Relaxed structures: Pnnm RuSb2(010) on Fm-3m MgO(100)

4 cells of RuSb2(010) on 9 of MgO(100), with [001] along [01-3]; the film is strained by +4.9% and −1.6% in the plane and −0.2% along its normal. The learned potential PET-MAD placed the film on the substrate, for up to three pairs of terminations. DFT then relaxed up to 6 Å on each side of the interface, with the rest of the substrate held and the rest of the film rigid, and the same atoms of each slab alone.

The interface (81 Mg, 81 O, 28 Ru and 56 Sb atoms), relaxed in r2SCAN+rVV10:
246
Lattice="2.9591 5.9181 0 -11.8363 2.9591 0 0 0 56" pbc="T T F"
O -4.441 1.479 7.047
O -1.482 1.479 7.047
O -10.359 4.438 7.047
O -7.4 4.438 7.047
O -4.441 4.438 7.047
O -1.482 4.438 7.047
O 1.477 4.438 7.047
O -7.4 7.397 7.047
O -4.441 7.397 7.047
Mg -8.88 2.959 7.063
Mg -5.921 2.959 7.063
Mg -2.962 2.959 7.063
Mg -0.003 2.959 7.063
Mg -8.88 5.918 7.063
Mg -5.921 5.918 7.063
Mg -2.962 5.918 7.063
Mg -0.003 5.918 7.063
Mg 2.956 5.918 7.063
Mg -4.441 1.479 9.151
Mg -1.482 1.479 9.151
O -8.88 2.958 9.17
O -5.921 2.958 9.17
O -2.962 2.958 9.17
O -0.003 2.958 9.17
Mg -10.359 4.439 9.151
Mg -7.4 4.439 9.151
Mg -4.441 4.439 9.151
Mg -1.482 4.439 9.151
Mg 1.477 4.439 9.151
O -8.88 5.918 9.17
O -5.921 5.918 9.17
O -2.962 5.918 9.17
O -0.003 5.918 9.17
O 2.956 5.918 9.17
Mg -7.4 7.397 9.151
Mg -4.441 7.397 9.151
Mg -8.879 2.959 11.245
Mg -5.92 2.959 11.245
Mg -2.961 2.959 11.245
Mg -0.002 2.959 11.245
Mg -8.879 5.918 11.245
Mg -5.92 5.918 11.245
Mg -2.961 5.918 11.245
Mg -0.002 5.918 11.245
Mg 2.957 5.918 11.245
O -4.44 1.479 11.263
O -1.481 1.479 11.263
O -10.359 4.438 11.263
O -7.4 4.438 11.263
O -4.44 4.438 11.263
O -1.481 4.438 11.263
O 1.478 4.438 11.263
O -7.4 7.397 11.263
O -4.44 7.397 11.263
O 0 0 13.345
Mg -4.439 1.48 13.345
Mg -1.48 1.479 13.345
O -8.877 2.959 13.345
O -5.918 2.959 13.345
O -2.959 2.959 13.345
O 0 2.959 13.345
Mg -10.357 4.439 13.345
Mg -7.398 4.439 13.345
Mg -4.439 4.439 13.345
Mg -1.479 4.439 13.345
Mg 1.48 4.439 13.345
O -8.877 5.918 13.345
O -5.918 5.918 13.345
O -2.959 5.918 13.345
O 0 5.918 13.345
Mg -7.398 7.398 13.345
Mg -4.439 7.398 13.345
Mg 0 0 15.438
O -4.439 1.48 15.438
O -1.48 1.479 15.438
Mg -8.877 2.959 15.438
Mg -5.918 2.959 15.438
Mg -2.959 2.959 15.438
Mg 0 2.959 15.438
O -10.357 4.439 15.438
O -7.398 4.439 15.438
O -4.439 4.439 15.438
O -1.479 4.439 15.438
O 1.48 4.439 15.438
Mg -8.877 5.918 15.438
Mg -5.918 5.918 15.438
Mg -2.959 5.918 15.438
Mg 0 5.918 15.438
O -7.398 7.398 15.438
O -4.439 7.398 15.438
O 0 0 17.53
Mg -4.439 1.48 17.53
Mg -1.48 1.479 17.53
O -8.877 2.959 17.53
O -5.918 2.959 17.53
O -2.959 2.959 17.53
O 0 2.959 17.53
Mg -10.357 4.439 17.53
Mg -7.398 4.439 17.53
Mg -4.439 4.439 17.53
Mg -1.479 4.439 17.53
Mg 1.48 4.439 17.53
O -8.877 5.918 17.53
O -5.918 5.918 17.53
O -2.959 5.918 17.53
O 0 5.918 17.53
Mg -7.398 7.398 17.53
Mg -4.439 7.398 17.53
Mg 0 0 19.631
O -4.439 1.48 19.632
O -1.48 1.481 19.632
Mg -8.877 2.96 19.632
Mg -5.918 2.959 19.631
Mg -2.96 2.96 19.631
Mg 0 2.96 19.631
O -10.357 4.439 19.632
O -7.397 4.439 19.632
O -4.439 4.439 19.632
O -1.479 4.439 19.632
O 1.479 4.44 19.632
Mg -8.878 5.919 19.631
Mg -5.918 5.919 19.632
Mg -2.96 5.919 19.631
Mg 0 5.919 19.632
O -7.398 7.398 19.632
O -4.439 7.399 19.632
O 0 0.002 21.73
Mg -4.438 1.48 21.737
Mg -1.481 1.481 21.735
O -8.878 2.961 21.733
O -5.917 2.96 21.731
O -2.961 2.961 21.732
O 0.001 2.96 21.732
Mg -10.357 4.439 21.737
Mg -7.396 4.441 21.734
Mg -4.44 4.441 21.738
Mg -1.478 4.441 21.734
Mg 1.478 4.44 21.737
O -8.879 5.919 21.729
O -5.917 5.92 21.734
O -2.96 5.919 21.729
O 0.001 5.92 21.734
Mg -7.396 7.399 21.736
Mg -4.441 7.399 21.737
Mg -0.002 0.003 23.816
O -1.475 1.48 23.845
Mg -8.873 2.96 23.832
Mg -5.921 2.961 23.82
Mg -2.96 2.96 23.821
Mg -0.002 2.961 23.827
O -7.395 4.443 23.836
O -1.483 4.445 23.835
Mg -8.88 5.919 23.814
Mg -5.917 5.92 23.843
Mg -2.961 5.921 23.814
Mg 0.006 5.918 23.843
O -7.406 7.407 23.845
O -4.446 1.488 23.858
O -10.36 4.444 23.866
O -4.437 4.438 23.87
O 1.484 4.434 23.862
O -4.433 7.393 23.852
Sb -8.551 3.225 26.964
Sb -1.876 3.235 26.971
Sb -7.043 6.193 26.959
Sb -0.406 6.176 26.957
Ru -9.365 5.506 28.05
Ru -4.187 2.546 28.052
Ru -2.725 5.507 28.063
Ru -7.902 8.466 28.067
Sb -6.643 2.005 28.828
Sb 0.025 1.996 28.84
Sb -5.165 4.954 28.84
Sb 1.487 4.958 28.829
Sb -3.298 1.985 30.331
Sb -8.476 4.947 30.33
Sb -1.82 4.947 30.336
Sb -6.999 7.903 30.338
Ru -7.569 2.592 31.249
Ru -0.91 2.59 31.253
Ru -6.088 5.546 31.256
Ru 0.569 5.547 31.252
Sb -0.001 0.222 32.193
Sb -5.18 3.181 32.193
Sb 1.478 3.181 32.193
Sb -3.7 6.14 32.193
Sb -8.51 3.19 33.655
Sb -1.852 3.19 33.655
Sb -7.03 6.149 33.655
Sb -0.372 6.149 33.655
Ru -4.247 2.609 34.593
Ru -9.425 5.568 34.593
Ru -2.767 5.568 34.593
Ru -7.946 8.527 34.593
Sb -6.641 2.037 35.535
Sb 0.016 2.037 35.535
Sb -5.162 4.996 35.535
Sb 1.496 4.996 35.535
Sb -3.31 2.032 36.993
Sb -8.489 4.991 36.993
Sb -1.831 4.991 36.993
Sb -7.009 7.95 36.993
Ru -7.575 2.606 37.936
Ru -0.917 2.606 37.936
Ru -6.096 5.565 37.936
Ru 0.562 5.565 37.936
Sb -0.001 0.222 38.875
Sb -5.18 3.181 38.875
Sb 1.478 3.181 38.875
Sb -3.7 6.14 38.875
Sb -8.51 3.19 40.337
Sb -1.852 3.19 40.337
Sb -7.03 6.149 40.337
Sb -0.372 6.149 40.337
Ru -4.247 2.609 41.275
Ru -9.425 5.568 41.275
Ru -2.767 5.568 41.275
Ru -7.946 8.527 41.275
Sb -6.641 2.037 42.217
Sb 0.016 2.037 42.217
Sb -5.162 4.996 42.217
Sb 1.496 4.996 42.217
Sb -3.31 2.032 43.675
Sb -8.489 4.991 43.675
Sb -1.831 4.991 43.675
Sb -7.009 7.95 43.675
Ru -7.581 2.615 44.625
Ru -0.923 2.615 44.625
Ru -6.102 5.574 44.625
Ru 0.556 5.574 44.625
Sb -0.005 0.249 45.531
Sb -5.183 3.208 45.531
Sb 1.475 3.208 45.531
Sb -3.703 6.167 45.531
Sb -8.528 3.195 47.059
Sb -1.87 3.195 47.059
Sb -7.048 6.154 47.059
Sb -0.39 6.154 47.059
Ru -4.32 2.661 47.846
Ru -9.499 5.62 47.846
Ru -2.841 5.62 47.846
Ru -8.019 8.579 47.846
Sb -6.643 1.984 48.943
Sb 0.015 1.984 48.943
Sb -5.164 4.943 48.943
Sb 1.494 4.943 48.943

The strained slab of Pnnm RuSb2(010) alone (28 Ru and 56 Sb atoms), relaxed in r2SCAN+rVV10:
84
Lattice="2.9591 5.9181 0 -11.8363 2.9591 0 0 0 35.84" pbc="T T F"
Sb -8.546 3.246 6.915
Sb -1.888 3.247 6.915
Sb -7.067 6.205 6.914
Sb -0.409 6.206 6.915
Ru -4.205 2.561 8.044
Ru -9.384 5.519 8.044
Ru -2.726 5.52 8.044
Ru -7.905 8.479 8.044
Sb -6.666 2.021 8.807
Sb -0.008 2.02 8.807
Sb -5.186 4.98 8.807
Sb 1.471 4.979 8.807
Sb -3.317 1.996 10.316
Sb -8.495 4.955 10.316
Sb -1.837 4.955 10.316
Sb -7.016 7.914 10.316
Ru -7.589 2.598 11.238
Ru -0.931 2.598 11.238
Ru -6.109 5.557 11.238
Ru 0.548 5.557 11.238
Sb -0.024 0.227 12.178
Sb -5.202 3.186 12.178
Sb 1.456 3.186 12.178
Sb -3.723 6.146 12.178
Sb -8.532 3.195 13.64
Sb -1.875 3.195 13.64
Sb -7.053 6.154 13.64
Sb -0.395 6.154 13.64
Ru -4.27 2.614 14.578
Ru -9.448 5.573 14.578
Ru -2.79 5.573 14.578
Ru -7.968 8.532 14.578
Sb -6.664 2.042 15.52
Sb -0.006 2.042 15.52
Sb -5.184 5.001 15.52
Sb 1.473 5.001 15.52
Sb -3.333 2.037 16.978
Sb -8.511 4.996 16.978
Sb -1.853 4.996 16.978
Sb -7.032 7.955 16.978
Ru -7.598 2.611 17.921
Ru -0.94 2.611 17.921
Ru -6.118 5.57 17.921
Ru 0.54 5.57 17.921
Sb -0.024 0.227 18.86
Sb -5.202 3.186 18.86
Sb 1.456 3.186 18.86
Sb -3.723 6.146 18.86
Sb -8.532 3.195 20.322
Sb -1.875 3.195 20.322
Sb -7.053 6.154 20.322
Sb -0.395 6.154 20.322
Ru -4.27 2.614 21.26
Ru -9.448 5.573 21.26
Ru -2.79 5.573 21.26
Ru -7.968 8.532 21.26
Sb -6.664 2.042 22.202
Sb -0.006 2.042 22.202
Sb -5.184 5.001 22.202
Sb 1.473 5.001 22.202
Sb -3.333 2.037 23.66
Sb -8.511 4.996 23.66
Sb -1.853 4.996 23.66
Sb -7.032 7.955 23.66
Ru -7.604 2.62 24.61
Ru -0.946 2.62 24.61
Ru -6.124 5.579 24.61
Ru 0.534 5.579 24.61
Sb -0.027 0.254 25.516
Sb -5.206 3.213 25.516
Sb 1.452 3.213 25.516
Sb -3.726 6.172 25.516
Sb -8.55 3.2 27.044
Sb -1.892 3.2 27.044
Sb -7.071 6.159 27.044
Sb -0.413 6.159 27.044
Ru -4.343 2.666 27.831
Ru -9.521 5.625 27.831
Ru -2.863 5.625 27.831
Ru -8.042 8.584 27.831
Sb -6.666 1.989 28.928
Sb -0.008 1.989 28.928
Sb -5.186 4.948 28.928
Sb 1.472 4.948 28.928
